Relaxed surfaces of Si3GeO8 (P3221)

Miller indices refer to the conventional cell with roughly a = 9.9 Å, c = 5.5 Å. A slab's termination, or an adsorbate's site, needn't be the most stable one. Unless it was free, the lattice is the bulk crystal's, which may come from another functional.

A (10-10) slab (6 Ge, 48 O and 18 Si atoms), relaxed in r2SCAN with the first 38 atoms held:
72
Lattice="5.4651 0 0 0 9.8789 0 0 0 31.055" pbc="T T F"
Si 1.822 2.268 11.25
Ge 1.822 7.27 11.25
O 0.591 3.196 11.749
O 0.519 8.27 11.813
O 2.384 1.352 12.454
O 2.412 6.243 12.51
O 4.76 0.354 13.043
O 4.874 5.379 13.009
Si 5.386 8.758 13.235
Ge 0 3.774 13.268
Si 3.565 1.311 13.564
Si 3.643 6.275 13.563
O 4.206 7.776 13.755
O 4.162 2.786 13.853
O 1.117 8.785 14.324
O 1.303 3.762 14.416
O 2.938 0.74 14.938
O 3.081 5.69 14.959
Si 1.9 4.75 15.55
Si 1.743 9.689 15.505
O 0.562 0.751 16.096
O 0.705 5.679 16.117
O 2.341 8.701 16.639
O 2.527 3.846 16.731
O 4.946 7.726 17.202
O 4.903 2.837 17.3
Si 0 1.336 17.492
Si 0.079 6.25 17.491
Si 3.722 3.819 17.82
Ge 3.643 8.713 17.787
O 4.234 0.439 18.046
O 4.348 5.294 18.012
O 1.231 1.304 18.545
O 1.259 6.291 18.601
O 3.124 3.331 19.242
O 3.053 8.136 19.306
Ge 1.822 2.331 19.805
Si 1.822 7.207 19.805
O 0.919 1.88 7.558
O 0.138 4.987 7.81
Si 0.705 3.431 8.191
O 4.406 7.465 8.305
O 2.32 9.472 8.336
O 2.236 3.823 8.528
Si 1.022 0.613 8.645
Si 5.225 6.183 8.92
O 5.005 9.807 8.926
Si 3.687 8.779 9.032
O 4.947 2.987 9.166
Ge 3.579 3.944 9.612
O 1.09 6.508 9.819
O 4.101 5.551 9.924
O 1.477 1.328 10.027
O 3.131 8.283 10.519
O 3.05 3.297 11.09
O 0.593 8.236 19.965
O 0.513 3.344 20.536
O 2.166 6.268 21.028
O 5.008 0.611 21.131
O 2.553 1.569 21.236
Ge 0.065 8.883 21.443
O 4.161 7.927 21.889
Si 5.421 3.84 22.023
Si 3.883 1.244 22.135
O 4.104 4.868 22.129
Si 2.621 5.552 22.41
O 1.407 8.763 22.527
O 1.324 4.533 22.719
O 4.702 2.526 22.75
Si 2.938 8.37 22.864
O 3.505 0.047 23.245
O 2.724 6.819 23.497

A (10-10) slab (6 Ge, 48 O and 18 Si atoms), relaxed in r2SCAN with the first 39 atoms held:
72
Lattice="5.4651 0 0 0 9.8789 0 0 0 31.5099" pbc="T T F"
Si 1.743 4.75 11.206
Si 1.9 9.689 11.25
O 0.705 0.74 11.818
O 0.562 5.69 11.796
O 2.341 3.762 12.339
O 2.527 8.785 12.431
O 4.946 2.786 12.903
O 4.903 7.776 13
Si 0.079 1.311 13.191
Si 0 6.275 13.192
Ge 3.643 3.774 13.487
Si 3.722 8.758 13.52
O 4.348 0.354 13.712
O 4.234 5.379 13.746
O 1.231 6.243 14.245
O 1.259 1.352 14.301
O 3.124 8.27 14.942
O 3.053 3.196 15.006
Si 1.822 2.268 15.505
Ge 1.822 7.27 15.505
O 0.591 3.196 16.004
O 0.519 8.27 16.069
O 2.384 1.352 16.71
O 2.412 6.243 16.765
O 4.76 0.354 17.299
O 4.874 5.379 17.265
Ge 0 3.774 17.524
Si 5.386 8.758 17.491
Si 3.565 1.311 17.82
Si 3.643 6.275 17.819
O 4.206 7.776 18.01
O 4.162 2.786 18.108
O 1.117 8.785 18.58
O 1.303 3.762 18.672
O 2.938 0.74 19.193
O 3.081 5.69 19.215
Si 1.9 4.75 19.805
Si 1.743 9.689 19.761
O 0.562 0.751 20.352
Ge 1.414 1.606 6.843
O 0.697 3.126 7.564
O 2.842 1.005 7.82
O 1.875 6.849 8.44
O 4.131 4.767 8.519
O 5.213 9.692 8.516
Si 5.299 3.608 8.859
Si 3.941 0.823 9.003
O 4.441 7.25 9.032
Ge 0.509 8.031 8.977
Si 3.295 6.113 9.079
O 4.548 2.271 9.397
O 0.949 4.017 9.985
O 3.103 0.402 10.352
O 1.154 8.482 10.472
O 2.92 5.681 10.6
O 0.665 5.443 20.595
O 2.676 3.714 20.753
O 2.411 8.834 20.974
O 4.621 7.31 21.555
Si 0.242 1.233 21.867
O 4.753 2.504 21.866
Si 5.345 5.921 21.944
Si 3.49 3.468 22.095
Ge 3.69 8.64 22.167
O 4.863 0.007 22.548
O 1.81 1.555 22.452
O 4.225 4.87 22.526
O 1.067 6.234 23.024
O 2.294 2.798 23.121
O 2.789 8.183 23.586
Si 1.354 7.55 23.93
O 0.339 8.08 24.914

A (20-21) slab (12 Ge, 96 O and 36 Si atoms), relaxed in r2SCAN with the first 64 atoms held:
144
Lattice="9.8789 0 0 4.9394 13.8803 0 0 0 26.7697" pbc="T T F"
Si 3.629 5.684 11.229
Ge 11.044 12.72 11.234
Si 8.543 5.747 11.277
O 6.548 8.669 11.341
O 11.622 8.765 11.335
Si 6.06 12.762 11.308
O 4.188 1.759 11.372
O 9.139 1.858 11.477
O 2.103 0.132 11.627
O 7.093 0.226 11.577
Si 5.129 3.053 11.635
O 4.585 6.947 11.555
O 9.44 7.058 11.599
Ge 7.548 10.042 11.701
Si 12.55 10.042 11.701
Si 10.069 3.15 11.767
O 2.153 5.977 11.825
O 7.042 6.071 11.774
O 9.44 13.026 11.802
O 14.464 13.136 11.846
O 4.2 4.344 11.924
O 9.128 4.444 12.029
Si 3.604 0.456 12.124
Si 6.06 7.321 12.093
O 11.622 11.319 12.066
O 6.548 11.415 12.06
Si 8.568 0.519 12.172
Ge 11.044 7.363 12.167
O 6.117 2.825 12.896
O 3.588 9.742 12.995
O 1.094 2.915 13.083
O 8.575 9.73 13.057
O 3.636 0.776 13.713
O 6.033 7.592 13.687
O 8.527 0.764 13.774
O 11.056 7.681 13.874
Ge 6.105 3.143 14.602
Si 3.629 9.988 14.597
Si 8.543 10.05 14.645
Si 11 3.185 14.677
O 4.188 6.063 14.74
O 6.548 12.972 14.71
O 11.622 13.068 14.703
O 9.139 6.162 14.845
O 7.093 4.529 14.945
O 4.585 11.25 14.924
O 2.103 4.435 14.996
Si 5.129 7.357 15.003
O 9.44 11.361 14.967
Ge 2.609 0.465 15.069
Si 7.611 0.465 15.069
Si 10.069 7.453 15.135
O 7.042 10.375 15.143
O 4.5 3.449 15.171
O 9.525 3.56 15.214
O 12.032 10.281 15.193
O 4.2 8.648 15.293
O 6.683 1.742 15.435
O 1.609 1.838 15.428
O 9.128 8.747 15.398
Si 3.604 4.76 15.493
Si 8.568 4.822 15.541
Si 6.06 11.625 15.461
Ge 11.044 11.666 15.536
O 8.751 6.242 6.975
O 6.205 13.11 7.142
O 4.622 0.102 7.312
O 12.235 7.05 7.378
O 6.668 4.282 7.945
O 1.639 4.564 8.024
O 2.242 1.797 8.077
O 9.578 8.891 8.137
O 4.333 11.314 8.077
O 8.944 11.477 8.109
Si 3.736 1.19 8.222
Ge 7.797 5.659 8.175
Ge 11.166 8.213 8.25
O 4.636 2.541 8.34
O 9.526 2.604 8.293
O 12.097 9.689 8.349
Si 5.312 12.639 8.284
O 7.105 9.562 8.401
Si 8.592 1.375 8.552
O 7.069 1.716 8.577
Si 2.222 5.948 8.613
Si 9.552 12.894 8.569
Si 6.14 8.369 8.746
Si 8.642 10.041 8.75
O 13.971 13.791 8.746
Ge 1.291 3.057 8.764
Si 6.098 3.054 8.773
O 6.518 6.876 8.813
O 4.623 8.751 8.75
Si 3.682 10.108 8.869
O 3.68 0.067 9.436
O 11.083 6.924 9.478
O 10.89 12.57 9.477
O 3.477 5.566 9.599
O 8.548 5.297 9.737
O 6.016 12.392 9.754
O 6.072 3.336 10.362
O 8.667 10.185 10.371
O 1.214 3.268 10.499
O 13.5 10.412 10.459
O 8.561 0.095 16.311
O 6.154 7.239 16.271
O 3.727 0.321 16.399
O 11.012 7.171 16.408
O 3.608 5.209 17.033
O 6.016 11.994 17.015
O 8.417 4.941 17.171
O 6.143 3.582 17.292
O 8.619 10.44 17.334
O 10.89 11.817 17.292
Si 8.622 0.399 17.9
Si 3.702 0.465 18.02
O 9.562 1.755 18.02
Si 1.201 2.137 18.024
O 1.578 3.63 17.956
Ge 6.23 7.449 18.005
Si 11.037 7.452 17.996
O 4.093 10.596 18.024
Si 7.161 4.559 18.157
O 12.009 8.79 18.192
Si 3.653 9.132 18.218
Si 9.552 11.492 18.2
O 7.158 0.818 18.421
O 2.165 0.944 18.369
O 9.575 7.966 18.43
Ge 6.227 2.294 18.52
O 4.587 7.902 18.476
Si 8.675 9.317 18.548
Si 5.312 11.747 18.486
O 4.639 1.615 18.633
Ge 2.858 4.848 18.595
O 6.579 5.943 18.746
O 7.182 8.709 18.693
O 8.944 12.91 18.66
O 14.211 13.073 18.692
O 11.608 6.225 18.825
O 7.295 3.456 19.391
O 9.562 10.404 19.458
O 6.205 11.277 19.627
O 3.812 4.265 19.794
